Relaxed structures from a DFT study of an O vacancy near the interface of amorphous HfO2 on amorphous Al2O3

They can include metastable forms and reference structures, such as a clean host or a free molecule. Learned potentials proposed many of the starting structures, and made any amorphous part.

A periodic cell (Al104Hf80O315, charge +1, net moment 1 μB), relaxed in HSE06:
499
Lattice="11 11 0 -11 11 0 0 0 23.3476" pbc="T T T"
Al 3.309 18.171 0.014
O 0.769 4.513 0.146
Hf 0.074 6.549 0.218
O 0.759 15.522 0.156
Hf 1.195 9.502 0.334
Hf 0.046 17.56 0.251
Hf 1.198 20.522 0.33
Hf -6.292 13.283 0.427
Hf 4.702 13.316 0.437
O -1.295 3.069 0.536
O 3.77 5.452 0.503
O -8.592 11.199 0.524
O 2.408 11.172 0.534
O -1.321 14.069 0.511
O 3.757 16.461 0.528
O -3.865 7.26 0.62
O 7.126 7.258 0.614
Hf -2.826 12.838 0.795
Hf 8.163 12.831 0.802
Hf 4.521 10.001 0.949
Hf -6.47 9.992 0.966
O 1.747 7.592 1.141
Hf -2.915 8.936 1.082
Hf 8.061 8.941 1.072
O -0.934 8.197 1.153
O 1.742 18.628 1.158
O -0.962 19.219 1.155
O -6.578 7.821 1.33
O 4.418 7.827 1.32
O -2.406 10.98 1.469
O 8.588 10.985 1.47
O -3.496 4.985 1.601
O -3.539 15.982 1.586
O 1.049 2.014 1.696
O 1.003 12.941 1.692
Hf 5.357 5.802 1.836
O -4.673 9.815 1.787
O 6.315 9.833 1.783
Hf -5.661 5.825 1.857
O -6.589 12.128 1.992
O 4.393 12.171 2.002
O -5.943 14.747 1.953
O 5.07 14.766 1.962
O -0.83 16.624 2.009
Hf -0.022 3.743 2.121
O -0.738 5.624 2.05
Hf 0.073 14.775 2.156
O 0.853 20.898 2.328
O 0.919 9.783 2.362
O -7.59 9.925 2.617
O 3.455 9.941 2.63
O -3.937 12.759 2.613
O 7.044 12.753 2.599
Hf -8.634 11.725 2.745
Hf 2.362 11.721 2.76
Hf 2.899 8 3.014
Hf -0.308 8.252 3.142
O 1.624 15.424 3.073
Hf 2.882 18.989 3.059
Hf -0.357 19.389 3.146
O -2.55 9.017 3.156
O 8.43 9.038 3.158
O 3.838 6.229 3.252
Hf -2.568 16.264 3.325
O 3.888 17.269 3.318
Hf -2.599 5.257 3.365
Hf -3.601 10.885 3.351
Hf 7.379 10.887 3.366
O -1.451 3.463 3.526
O -4.411 6.453 3.5
O -1.468 14.486 3.534
O -4.428 17.452 3.497
O 1.228 7.078 3.679
Hf 5.283 13.624 3.663
Hf -5.694 13.652 3.671
O 1.148 18.233 3.692
O 3.479 12.823 4.144
O -7.514 12.853 4.112
O -1.591 6.943 4.184
O -1.588 17.972 4.168
O -3.897 3.952 4.342
O -3.923 14.963 4.339
O 1.263 11.828 4.445
O -9.732 11.873 4.434
O -2.036 11.548 4.482
O 8.96 11.561 4.48
O 4.523 15.226 4.62
O -6.497 15.256 4.612
Hf 2.615 16.136 4.625
Hf 2.648 5.297 4.725
Hf -3.553 7.939 4.727
Hf 7.462 7.927 4.728
O 6.347 9.733 4.71
O -4.645 9.751 4.706
O -7.776 8.544 4.928
O 3.245 8.487 4.905
O -0.212 9.111 4.952
O -0.25 20.179 4.982
O 6.446 12.547 5.141
Hf -2.608 13.497 5.052
Hf 8.369 13.489 5.075
O -4.55 12.567 5.158
O 1.853 3.586 5.449
Hf -0.235 11.075 5.479
Hf 10.772 11.123 5.485
O 1.905 14.501 5.585
Hf -5.25 16.539 5.632
Hf -5.3 5.567 5.658
O -3.237 17.027 5.73
O -3.27 6.052 5.755
O -5.246 7.6 5.865
O 5.772 7.566 5.875
Hf -6.37 9.296 6.01
Hf 4.637 9.258 6.008
O 1.33 17.053 6.04
O -0.974 5.103 6.142
O 1.278 6.097 6.082
Hf -0.544 7.206 6.119
O 4.165 11.239 6.084
O -6.845 11.283 6.075
Hf 2.618 12.61 6.107
Hf -8.377 12.659 6.056
O -0.933 16.089 6.138
Hf -0.471 18.18 6.074
O -0.726 2.091 6.179
O -2.424 8.615 6.209
O 8.565 8.602 6.219
O -0.729 13.051 6.174
O 3.759 5.912 6.389
O 3.806 16.881 6.457
O -9.59 11.045 6.819
O 1.393 11.006 6.832
O -2.907 3.168 6.922
O -2.89 14.174 6.906
Hf 0.615 4.132 6.994
O -6.657 13.834 6.997
O 4.338 13.793 7.012
Hf 0.643 15.127 7.029
Hf -5.364 12.244 7.193
Hf 5.632 12.216 7.201
O 0.862 8.222 7.344
O 0.911 19.214 7.303
O -1.115 10.618 7.405
O 9.899 10.631 7.407
O -4.738 5 7.524
Hf -2.596 5.105 7.5
O -3.284 11.818 7.522
O 7.721 11.814 7.493
O -4.733 16.012 7.515
Hf -2.562 16.108 7.486
Hf -3.09 9.833 7.587
Hf 7.924 9.828 7.583
Hf 2.48 6.992 7.686
O -5.129 10.12 7.665
O 5.88 10.094 7.673
Hf 2.54 17.965 7.654
O 1.626 2.456 7.778
O -7.308 8.702 7.823
O 3.686 8.685 7.823
O 1.594 13.411 7.839
O -1.41 17.928 7.849
O -1.468 6.938 7.878
Hf -1.584 1.798 8.087
Hf -1.581 12.796 8.082
O -0.934 3.807 8.415
O 1.529 5.29 8.378
Hf 0.618 9.961 8.393
O -0.93 14.802 8.416
O 1.512 16.331 8.397
Hf 0.648 20.947 8.354
Hf -6.11 15.027 8.643
Hf 4.882 15.012 8.643
O -7.126 11.788 8.663
O 3.868 11.763 8.668
O 5.995 13.333 8.936
O -5.003 13.354 8.934
O 4.13 5.896 9.311
O 4.131 16.883 9.318
O 0.01 0.833 9.354
O -2.632 9.241 9.377
O 8.389 9.236 9.373
Hf -6.723 9.922 9.416
Hf 4.281 9.9 9.419
O -0.015 11.808 9.376
O -2.633 5.468 9.546
O -2.613 16.479 9.531
Hf 2.223 12.65 9.621
Hf -8.781 12.659 9.591
O 3.186 3.507 9.678
O -8.875 10.343 9.732
O 3.179 14.506 9.681
O 2.119 10.331 9.753
Hf -1.596 7.332 9.887
O 2.157 7.289 9.863
O -0.038 8.694 9.936
Hf -1.569 18.331 9.862
O 2.23 18.306 9.906
O -0.006 19.691 9.906
O -2.126 2.175 9.993
O 5.799 8.445 10.014
O -5.218 8.458 10.014
O -2.123 13.181 9.998
Hf 2.191 5.233 10.279
Hf 2.197 16.236 10.289
O -5.154 10.942 10.421
O 5.841 10.922 10.431
Hf -1.42 4.056 10.528
Hf -1.41 15.055 10.526
O 0.782 3.813 10.563
O 0.786 14.809 10.568
O -5.383 14.983 10.796
O 5.618 14.965 10.792
Hf -6.459 7.133 10.872
Hf 4.583 7.108 10.878
Hf -5.409 12.885 10.883
Hf 5.604 12.873 10.888
O -0.505 6.049 11.023
O -0.482 17.054 11.013
Hf -3.765 9.606 11.08
Hf 7.254 9.599 11.074
O -7.373 8.95 11.222
O 3.62 8.899 11.2
O -7.294 12.492 11.236
O 3.715 12.497 11.248
Hf -0.8 0.851 11.293
Hf 1.504 8.874 11.347
Hf -0.811 11.851 11.311
Hf 1.517 19.887 11.343
O -2.645 7.87 11.506
O -2.621 18.864 11.495
O 1.286 1.459 11.567
O 1.287 12.456 11.581
O -2.759 11.273 11.772
O 8.248 11.272 11.761
O 3.2 5.972 11.989
O -4.863 6.479 12.023
O 6.164 6.475 12.028
O 3.205 16.958 12.006
O -0.832 2.703 12.108
O -2.76 4.421 12.051
Al -4.49 4.735 12.059
O -0.006 10.12 12.111
O -0.829 13.706 12.115
O -2.746 15.425 12.051
Al -4.473 15.727 12.067
O -0.01 21.12 12.098
Al 0.871 3.181 12.224
Al 0.874 14.182 12.231
Al -8.265 12.21 12.722
Al 2.741 12.212 12.732
O -4.536 13.079 12.701
O 6.473 13.07 12.704
Al -0.265 6.262 12.778
O 1.104 7.44 12.823
Al -0.254 17.269 12.77
O 1.112 18.448 12.819
Al -3.53 7.315 12.983
O -4.183 9.081 13.004
O 6.841 9.077 12.999
Al -3.5 18.315 12.98
O 0.637 4.771 13.109
O 0.642 15.775 13.111
O -8.875 10.465 13.216
O 2.132 10.468 13.226
Al -2.885 12.325 13.334
Al 8.121 12.319 13.328
O 2.232 2.904 13.359
O 2.233 13.904 13.369
O -1.944 6.322 13.565
Al 2.736 6.611 13.622
O -6.754 11.645 13.639
O 4.256 11.644 13.641
O -1.929 17.324 13.566
Al 2.734 17.609 13.628
O -1.172 11.735 13.671
O 9.828 11.731 13.667
O -4.431 4.577 13.853
Al -10.663 10.666 13.873
Al 0.341 10.669 13.878
O -4.415 15.586 13.857
Al -2.641 4.529 13.972
O -7.467 8.196 13.997
O 3.533 8.2 13.995
Al -2.626 15.535 13.978
Al -5.379 12.542 14.196
Al 5.632 12.538 14.199
O -2.372 2.797 14.291
Al -7.428 10.022 14.261
Al 3.58 10.025 14.267
O -2.371 13.8 14.294
O 4.373 5.867 14.464
O -3.987 11.464 14.522
O 7.021 11.457 14.523
O 4.365 16.862 14.484
Al 1.512 4.083 14.678
O -4.257 7.295 14.742
O 6.752 7.3 14.741
Al -4.178 9.699 14.669
Al 6.83 9.691 14.667
Al 1.511 15.09 14.683
O 0.858 1.194 14.89
Al -0.783 2.108 14.909
O 0.857 12.195 14.9
Al -0.784 13.11 14.913
Al -6.117 7.527 15.021
Al 4.887 7.531 15.014
O 1.95 5.833 15.066
Al -5.618 15.613 15.123
Al 5.376 15.603 15.13
O 1.943 16.84 15.073
O -0.187 9.629 15.21
O -0.185 20.629 15.209
O -0.175 3.8 15.344
O -5.834 9.496 15.295
O 5.171 9.496 15.291
O -0.177 14.804 15.348
O -5.78 13.804 15.385
O 5.224 13.787 15.401
O -2.783 9.167 15.616
O 8.221 9.166 15.624
O -2.584 5.189 15.795
O -7.93 10.818 15.775
O 3.087 10.834 15.779
O -2.579 16.193 15.802
Al -2.8 7.289 15.883
Al -2.796 18.291 15.891
O 2.396 3.194 15.985
Al -8.814 12.345 16.036
Al 2.19 12.355 16.039
O 2.397 14.202 15.99
O -1.028 7.068 16.202
O -1.025 18.07 16.211
Al -1.684 10.405 16.346
O -1.369 12.201 16.315
O 9.639 12.201 16.315
Al -0.763 5.174 16.43
Al 9.318 10.405 16.351
Al -0.758 16.179 16.441
Al 0.045 8.445 16.499
Al 0.049 19.448 16.502
O -6.695 7.339 16.685
O 4.304 7.33 16.675
Al 2.268 6.253 16.803
Al 2.272 17.256 16.809
O -5.159 15.883 16.874
O 5.844 15.881 16.876
Al -6.657 10.313 16.996
Al 4.341 10.317 17.006
O 1.616 7.918 17.146
Al -5.494 13.407 17.154
Al 5.511 13.396 17.172
O 1.617 18.918 17.152
Al -3.374 4.661 17.328
O 0.72 5.497 17.342
O -5.699 11.734 17.327
Al -3.375 15.668 17.334
O 5.323 11.719 17.38
O 7.25 13.849 17.366
O -3.753 13.855 17.361
O 0.727 16.497 17.353
O -3.645 7.159 17.48
O -3.648 18.157 17.482
O -0.653 9.694 17.627
O -2.988 10.97 17.605
O 8.014 10.975 17.607
Al -2.497 12.649 17.558
Al 8.514 12.651 17.559
O -0.649 20.695 17.63
O -8.522 12.551 17.744
O 2.494 12.558 17.746
Al 2.53 3.389 17.776
Al -5.385 7.626 17.808
Al 5.609 7.617 17.804
Al 2.539 14.395 17.781
O -1.412 4.381 17.939
O 3.183 5.173 17.892
O -1.403 15.387 17.95
O 3.191 16.177 17.898
O -5.475 9.343 18.017
O 5.509 9.332 18.015
O -8.041 10.072 18.197
O 2.95 10.079 18.196
Al 4.893 4.983 18.442
O -6.596 14.17 18.41
O 4.411 14.173 18.417
Al 4.902 15.989 18.449
Al 2.111 8.663 18.676
Al -4.131 10.254 18.691
Al 6.839 10.279 18.676
Al 2.113 19.661 18.683
O 1.165 3.542 18.949
Al 0.155 5.045 19.019
O 1.178 14.543 18.956
Al 0.164 16.037 19.029
O -1.868 2.054 19.131
O -3.385 5.124 19.066
O -1.873 13.053 19.125
O -3.38 16.131 19.072
O -5.677 6.589 19.172
O 5.31 6.58 19.166
Al -0.305 10.385 19.226
Al -8.312 11.509 19.242
Al 2.687 11.517 19.245
Al -0.307 21.378 19.231
Al -2.996 6.971 19.264
Al -2.998 17.986 19.267
O -1.276 6.878 19.506
O -3.354 8.861 19.498
O 7.62 8.882 19.49
O -1.285 17.906 19.524
Al -2.181 3.841 19.578
O -10.141 11.633 19.556
O 0.86 11.64 19.553
Al -2.177 14.843 19.583
O 0.675 8.993 19.668
O 0.679 19.992 19.676
O 1.12 6.259 19.946
O 3.056 7.932 19.938
O 3.054 18.926 19.947
O 1.11 17.258 19.965
O -4.292 11.431 20.087
O 6.702 11.438 20.097
Al 1.01 2.304 20.194
Al 1.009 13.309 20.207
O -8.241 12.994 20.281
O 2.76 12.997 20.289
O -5.639 15.44 20.264
O 5.355 15.451 20.272
Al 0.006 7.557 20.439
O -1.546 10.787 20.385
O 9.452 10.787 20.389
Al -7.014 14.215 20.375
Al 3.978 14.226 20.386
O -0.734 4.233 20.544
O -7.213 10.649 20.531
O 3.788 10.655 20.529
Al -2.733 12.284 20.522
Al 8.267 12.283 20.524
O -0.726 15.219 20.549
Al 0.003 18.563 20.46
Al 2.696 6.318 20.756
Al 2.686 17.32 20.779
O -3.156 14.044 20.858
O 7.843 14.047 20.859
Al -5.276 6.104 20.981
Al 5.729 6.098 20.969
O -3.733 6.988 20.998
O -3.745 18.006 20.991
O 2.992 4.543 21.1
Al -7.016 8.898 21.137
Al 3.981 8.903 21.131
O 2.985 15.546 21.124
Al -3.748 8.726 21.205
Al 7.239 8.744 21.197
Al -5.711 11.312 21.244
Al 5.281 11.328 21.253
O -5.925 13.253 21.416
O 5.071 13.267 21.424
O -5.332 9.381 21.533
O 5.656 9.395 21.56
Al -4.609 14.5 21.633
Al 6.391 14.507 21.635
O -6.677 6.979 21.715
O 4.327 6.979 21.702
O 0.494 2.427 21.91
O 0.495 13.416 21.921
Al -1.46 10.634 22.128
Al 9.544 10.637 22.132
O 0.071 8.072 22.155
O 0.071 19.096 22.174
Al -0.61 3.878 22.338
O -2.523 12.016 22.302
O 8.488 12.03 22.307
O -4.602 5.11 22.412
O 1.949 6.348 22.407
O -2.605 9.311 22.431
O 8.379 9.327 22.429
Al -0.616 14.875 22.356
O -4.595 16.109 22.399
O 1.94 17.36 22.429
O -1.551 5.519 22.749
O -1.552 16.541 22.725
O -7.869 8.986 22.782
O 3.118 8.975 22.772
Al 2.522 4.575 22.871
O 0.065 10.94 22.9
O -10.931 10.967 22.895
Al 2.508 15.582 22.896
O -5.824 11.398 23.022
O 5.167 11.425 23.032
O -8.151 13.82 23.213
O 2.833 13.821 23.238
Al 1.379 1.599 23.285
Al -3.223 5.733 23.336
Al 3.322 7.16 23.342
Al 1.364 12.579 23.299
O -4.372 13.735 23.295
O 6.635 13.742 23.296
Al -3.218 16.732 23.329

A periodic cell (Al104Hf80O315), relaxed in HSE06:
499
Lattice="11 11 0 -11 11 0 0 0 23.3476" pbc="T T T"
Al 3.31 7.163 -0.001
Al -3.223 16.719 -0.001
Al 3.306 18.168 0.024
O 0.772 4.515 0.173
Hf 0.064 6.544 0.229
O 0.755 15.519 0.169
Hf 1.187 9.495 0.332
Hf 0.039 17.554 0.261
Hf 1.183 20.519 0.331
Hf -6.304 13.269 0.421
Hf 4.704 13.307 0.44
O -1.324 3.065 0.5
O 3.776 5.452 0.481
O -8.614 11.199 0.519
O 2.404 11.168 0.548
O -1.326 14.065 0.521
O 3.757 16.458 0.531
O 7.118 7.249 0.612
O -3.867 7.263 0.617
Hf -2.835 12.837 0.803
Hf 8.177 12.834 0.8
Hf -6.482 9.994 0.978
Hf 4.507 9.997 0.963
O 1.745 7.594 1.136
O -0.94 8.216 1.145
Hf -2.928 8.942 1.08
Hf 8.048 8.937 1.072
O 1.732 18.623 1.165
O -0.98 19.206 1.155
O -6.583 7.819 1.34
O 4.407 7.839 1.319
O -2.417 10.98 1.473
O 8.584 10.972 1.473
O -3.521 4.988 1.598
O -3.55 15.969 1.599
O 1.023 2.017 1.693
O 0.998 12.946 1.701
Hf 5.33 5.791 1.836
O -4.683 9.813 1.798
O 6.305 9.832 1.782
Hf -5.658 5.821 1.865
O -5.959 14.726 1.936
O -0.777 5.626 2.031
O -6.601 12.099 1.974
O 4.404 12.163 2.007
O 5.064 14.76 1.968
O -0.841 16.623 2.018
Hf 0.101 3.806 2.221
Hf 0.058 14.779 2.171
O 0.819 20.894 2.32
O 0.921 9.778 2.365
O -7.621 9.913 2.617
O -3.95 12.757 2.614
O 7.061 12.754 2.614
O 3.454 9.944 2.657
Hf -8.658 11.722 2.732
Hf 2.367 11.729 2.764
Hf 2.864 8.012 3.036
Hf -0.351 8.282 3.142
O 1.608 15.426 3.091
Hf 2.872 18.98 3.07
Hf -0.382 19.383 3.145
O 3.756 6.223 3.192
O -2.552 9.016 3.157
O 8.407 9.02 3.161
Hf -2.585 5.249 3.346
O 3.877 17.256 3.317
Hf -3.622 10.886 3.364
Hf 7.366 10.877 3.366
Hf -2.601 16.261 3.353
O -1.427 3.485 3.545
O -4.416 6.448 3.509
O -1.496 14.486 3.543
O -4.468 17.445 3.482
O 1.176 7.087 3.667
Hf 5.299 13.623 3.666
Hf -5.717 13.664 3.678
O 1.129 18.241 3.705
O -7.525 12.827 4.093
O 3.486 12.826 4.146
O -1.59 6.941 4.184
O -1.605 17.967 4.171
O -3.899 3.939 4.327
O -3.975 14.942 4.347
Hf 2.402 5.121 4.378
O -9.745 11.825 4.418
O 1.267 11.832 4.442
O -2.041 11.537 4.48
O 8.954 11.54 4.474
O -6.579 15.294 4.533
O 4.53 15.219 4.631
Hf 2.629 16.125 4.634
Hf -3.534 7.923 4.74
Hf 7.43 7.904 4.728
O -4.638 9.732 4.718
O 6.316 9.709 4.702
O -7.761 8.51 4.941
O 3.227 8.461 4.936
O -0.207 9.119 4.957
Hf -2.625 13.481 5.048
Hf 8.382 13.478 5.048
O -0.275 20.157 4.995
O -4.552 12.54 5.147
O 6.448 12.531 5.144
O 1.813 3.5 5.434
Hf -0.234 11.084 5.478
Hf 10.761 11.105 5.485
O 1.909 14.497 5.591
Hf -5.306 16.507 5.635
Hf -5.28 5.553 5.664
O -3.248 6.021 5.744
O -3.262 16.993 5.686
O 5.705 7.516 5.847
O -5.218 7.583 5.894
O 1.409 6.044 6.02
Hf -6.359 9.281 6.024
Hf 4.629 9.251 6.007
Hf -8.384 12.627 6.035
O 1.351 17.051 6.047
O -0.909 5.118 6.143
Hf -0.465 7.19 6.107
O -6.847 11.25 6.069
O 4.162 11.228 6.086
Hf 2.622 12.609 6.104
O -0.915 16.098 6.134
Hf -0.446 18.177 6.068
O -0.729 2.06 6.169
O -2.41 8.605 6.215
O 8.511 8.596 6.222
O -0.719 13.041 6.163
O 3.822 16.871 6.469
O 3.941 5.604 6.839
O -9.598 11.026 6.813
O 1.402 11.004 6.822
O -6.711 13.787 6.841
O -2.883 3.168 6.895
O -2.854 14.168 6.89
Hf 0.665 4.121 6.988
O 4.345 13.777 7.021
Hf 0.655 15.133 7.037
Hf 5.633 12.199 7.203
Hf -5.383 12.254 7.205
O 0.91 8.189 7.32
O 0.93 19.209 7.31
O -1.11 10.619 7.404
O 9.9 10.614 7.413
O -4.716 4.981 7.526
Hf -2.558 5.103 7.482
O 7.72 11.809 7.503
O -4.649 15.976 7.511
Hf -2.552 16.105 7.479
Hf -3.092 9.844 7.568
Hf 7.932 9.823 7.601
O -3.293 11.836 7.552
Hf 2.546 6.915 7.697
O -5.13 10.129 7.664
O 5.885 10.069 7.675
Hf 2.567 17.968 7.662
O 1.637 2.441 7.784
O 3.71 8.642 7.833
O -7.3 8.711 7.845
O 1.61 13.409 7.839
O -1.408 17.944 7.837
O -1.427 6.931 7.862
Hf -1.582 1.8 8.076
Hf -1.57 12.794 8.077
O -0.922 3.801 8.403
O 1.536 5.263 8.391
Hf 0.636 9.93 8.365
O -0.913 14.799 8.411
Hf -6.314 15.18 8.358
O 1.512 16.349 8.41
Hf 0.659 20.946 8.357
O 3.882 11.724 8.675
O -7.117 11.825 8.662
Hf 4.901 15.005 8.651
O -5.114 13.521 8.83
O 6.001 13.313 8.938
O 4.145 16.876 9.318
O 0.002 0.835 9.355
O 4.073 5.957 9.388
O -2.673 9.223 9.351
O 8.412 9.232 9.391
Hf 4.302 9.849 9.423
Hf -6.711 9.966 9.434
O 0.016 11.799 9.364
O -2.631 5.471 9.527
O -2.575 16.482 9.535
Hf 2.245 12.626 9.61
Hf -8.79 12.686 9.605
O 3.215 3.524 9.679
O 2.132 10.286 9.743
O -8.872 10.368 9.733
O 3.185 14.498 9.676
Hf -1.612 7.34 9.869
O 1.999 7.268 9.854
O -0.09 8.735 9.915
Hf -1.547 18.323 9.864
O 2.281 18.311 9.93
O 0.023 19.68 9.909
O -2.133 2.183 9.986
O 5.838 8.416 10.046
O -5.241 8.496 10.023
O -2.109 13.183 9.989
Hf 2.177 5.259 10.318
Hf 2.211 16.225 10.292
O 5.85 10.893 10.443
O -5.132 11.027 10.39
Hf -1.422 4.062 10.517
Hf -1.392 15.044 10.528
O 0.79 3.799 10.562
O 0.795 14.806 10.571
Hf -5.493 13.037 10.771
O 5.628 14.947 10.786
Hf -6.488 7.161 10.861
Hf 5.632 12.851 10.889
O -5.422 15.065 10.904
O -0.52 6.056 11.024
Hf 4.674 7.057 10.956
O -0.448 17.053 11.012
Hf -3.782 9.65 11.062
Hf 7.282 9.59 11.09
O 3.623 8.818 11.172
O -7.376 8.988 11.239
O -7.329 12.492 11.232
O 3.741 12.493 11.245
Hf -0.804 0.858 11.287
Hf 1.498 8.821 11.297
Hf -0.774 11.822 11.296
Hf 1.524 19.904 11.357
O -2.658 7.892 11.491
O -2.569 18.872 11.517
O 1.262 1.458 11.586
O 1.317 12.447 11.569
O -2.71 11.253 11.757
O 8.247 11.285 11.764
O -2.767 4.434 12.041
Al -4.498 4.746 12.049
O 3.194 6.003 12.01
O -4.878 6.487 12.006
O 3.214 16.951 12.012
O -0.849 2.713 12.103
O 6.244 6.478 12.098
O 0.028 10.105 12.109
O -0.808 13.678 12.109
O -2.695 15.43 12.078
Al -4.423 15.717 12.121
O -0.021 21.123 12.1
Al 0.856 3.182 12.23
Al 0.889 14.165 12.227
O -4.534 13.072 12.618
Al -8.275 12.214 12.725
Al 2.763 12.204 12.729
O 6.486 13.074 12.712
Al -0.278 6.27 12.778
O 1.097 7.44 12.837
Al -0.23 17.265 12.768
O 1.127 18.451 12.824
Al -3.546 7.335 12.959
O -4.206 9.098 12.985
O 6.884 9.082 13.022
Al -3.433 18.328 13.016
O 0.63 4.778 13.106
O 0.656 15.763 13.108
O -8.882 10.462 13.217
O 2.151 10.487 13.25
Al -2.875 12.33 13.288
Al 8.129 12.332 13.332
O 2.226 2.914 13.357
O 2.243 13.891 13.373
O -1.955 6.335 13.562
Al 2.727 6.635 13.635
O 4.284 11.638 13.637
O -6.769 11.658 13.641
O -1.888 17.329 13.59
Al 2.744 17.608 13.631
O -1.162 11.72 13.672
O 9.83 11.741 13.675
O -4.438 4.581 13.845
Al -10.666 10.673 13.872
Al 0.357 10.662 13.876
O -4.371 15.576 13.9
Al -2.648 4.542 13.961
O -7.461 8.2 13.995
O 3.548 8.208 14.005
Al -2.583 15.53 14.005
Al -5.371 12.566 14.125
Al 5.645 12.543 14.204
O -2.365 2.812 14.294
Al -7.423 10.029 14.257
Al 3.594 10.034 14.277
O -2.359 13.787 14.283
O 4.392 5.87 14.465
O -3.989 11.483 14.482
O 7.036 11.467 14.537
O 4.366 16.865 14.488
Al -4.179 9.722 14.648
Al 1.518 4.088 14.677
O -4.259 7.3 14.726
Al 6.845 9.701 14.684
Al 1.512 15.086 14.681
O 6.777 7.306 14.765
O 0.862 1.2 14.887
Al -0.779 2.117 14.914
O 0.859 12.194 14.913
Al -0.78 13.095 14.907
Al -6.111 7.535 15.016
Al 4.905 7.529 15.021
O 1.959 5.836 15.072
Al -5.607 15.609 15.127
Al 5.378 15.607 15.131
O 1.943 16.839 15.074
O -0.176 9.627 15.212
O -0.182 20.636 15.213
O -0.166 3.807 15.348
O -5.829 9.507 15.29
O 5.186 9.499 15.301
O -0.18 14.806 15.344
O -5.773 13.796 15.365
O 5.228 13.79 15.406
O -2.784 9.176 15.593
O 8.233 9.175 15.645
O -2.584 5.193 15.79
O -7.931 10.814 15.776
O 3.107 10.849 15.787
O -2.559 16.19 15.82
Al -2.8 7.294 15.864
Al -2.787 18.303 15.92
O 2.403 3.196 15.984
Al -8.808 12.347 16.031
Al 2.194 12.36 16.043
O 2.398 14.207 15.994
O -1.029 7.072 16.197
O -1.02 18.077 16.234
Al -1.679 10.404 16.335
O -1.364 12.199 16.317
O 9.647 12.213 16.322
Al -0.764 5.179 16.43
Al 9.329 10.417 16.361
Al 0.046 8.445 16.502
Al -0.75 16.177 16.452
Al 0.056 19.455 16.506
O -6.693 7.343 16.679
O 4.311 7.332 16.678
Al 2.268 6.253 16.81
Al 2.277 17.257 16.809
O -5.153 15.878 16.876
O 5.846 15.885 16.877
Al -6.657 10.312 16.994
Al 4.349 10.322 17.016
O 1.619 7.919 17.147
Al -5.493 13.398 17.137
Al 5.516 13.399 17.177
O 1.621 18.918 17.156
Al -3.37 4.668 17.328
O 0.717 5.503 17.346
O -5.698 11.728 17.348
Al -3.372 15.656 17.337
O 5.335 11.721 17.389
O -3.751 13.848 17.352
O 7.254 13.855 17.369
O 0.735 16.494 17.359
O -3.641 7.162 17.468
O -3.648 18.161 17.499
O -0.656 9.694 17.627
O -2.992 10.966 17.593
O 8.023 10.983 17.614
Al -2.497 12.643 17.555
Al 8.52 12.66 17.566
O -0.638 20.704 17.635
O -8.524 12.549 17.74
Al 2.533 3.385 17.776
Al -5.382 7.624 17.801
Al 5.609 7.619 17.814
O 2.496 12.562 17.75
Al 2.541 14.399 17.785
O -1.414 4.385 17.938
O 3.184 5.171 17.893
O 3.197 16.18 17.899
O -5.479 9.339 18.014
O 5.513 9.334 18.026
O -1.39 15.38 17.961
O -8.043 10.07 18.198
O 2.949 10.081 18.197
Al 4.894 4.977 18.441
O -6.593 14.167 18.399
O 4.413 14.174 18.419
Al 4.906 15.989 18.453
Al 2.11 8.665 18.678
Al -4.14 10.259 18.681
Al 6.846 10.282 18.68
Al 2.113 19.66 18.689
O 1.163 3.543 18.945
Al 0.153 5.045 19.024
O 1.184 14.545 18.964
Al 0.165 16.036 19.036
O -1.864 2.059 19.137
O -3.385 5.131 19.066
O -1.878 13.047 19.125
O -3.376 16.124 19.071
O -5.674 6.592 19.169
O 5.305 6.574 19.169
Al -0.307 10.386 19.226
Al -8.313 11.509 19.24
Al 2.685 11.519 19.248
Al -0.304 21.38 19.241
Al -2.995 6.978 19.259
Al -2.995 17.982 19.273
O -1.276 6.887 19.506
O -3.354 8.868 19.487
O 7.631 8.884 19.491
O -1.282 17.896 19.53
Al -2.181 3.847 19.585
O -10.139 11.634 19.559
O 0.857 11.644 19.554
Al -2.173 14.837 19.587
O 0.675 8.996 19.668
O 0.678 19.989 19.682
O 1.119 6.263 19.944
O 3.056 7.932 19.936
O 1.112 17.254 19.973
O 3.052 18.922 19.952
O -4.293 11.428 20.085
O 6.698 11.441 20.095
Al 1.009 2.308 20.195
Al 1.009 13.312 20.215
O -8.24 12.998 20.271
O 2.76 12.997 20.293
O -5.639 15.435 20.264
O 5.35 15.454 20.273
Al 0.007 7.56 20.445
O -1.546 10.786 20.389
O 9.449 10.789 20.39
Al -7.015 14.215 20.376
Al 3.977 14.227 20.392
O -7.222 10.647 20.532
O 3.784 10.655 20.528
Al -2.736 12.28 20.525
Al 8.262 12.285 20.526
Al 0.004 18.559 20.468
O -0.736 4.237 20.551
O -0.724 15.209 20.557
Al 2.695 6.318 20.76
Al 2.686 17.317 20.79
O -3.159 14.04 20.858
O 7.834 14.047 20.853
Al -5.273 6.107 20.98
Al 5.724 6.094 20.974
O -3.733 6.995 20.99
O -3.752 18.003 20.983
O 2.989 4.541 21.098
Al -7.021 8.895 21.142
Al 3.978 8.902 21.132
O 2.982 15.541 21.133
Al -3.747 8.732 21.195
Al 7.236 8.74 21.194
Al -5.715 11.305 21.24
Al 5.28 11.324 21.254
O -5.928 13.247 21.413
O 5.071 13.266 21.427
O -5.335 9.378 21.517
O 5.655 9.393 21.547
Al -4.611 14.495 21.635
Al 6.391 14.505 21.644
O -6.679 6.976 21.718
O 4.323 6.981 21.701
O 0.496 2.433 21.907
O 0.496 13.416 21.93
Al -1.461 10.636 22.133
Al 9.527 10.633 22.134
O 0.075 8.081 22.158
O 0.068 19.089 22.179
O -2.523 12.018 22.305
O 8.46 12.013 22.303
Al -0.622 3.872 22.363
O -4.595 5.113 22.405
O 1.941 6.344 22.406
O -2.613 9.317 22.429
O 8.375 9.314 22.427
Al -0.619 14.87 22.367
O -4.591 16.104 22.397
O 1.938 17.355 22.437
O -1.552 5.538 22.74
O -1.558 16.531 22.732
O -7.872 8.983 22.788
O 3.108 8.978 22.767
Al 2.514 4.572 22.873
O 0.063 10.946 22.906
O -10.947 10.961 22.892
Al 2.506 15.577 22.907
O -5.829 11.383 23.016
O 5.151 11.415 23.03
O -8.159 13.816 23.211
O 2.832 13.816 23.247
Al 1.354 1.605 23.291
Al -3.22 5.732 23.34
Al 1.359 12.576 23.311
O -4.38 13.726 23.293
O 6.63 13.741 23.302
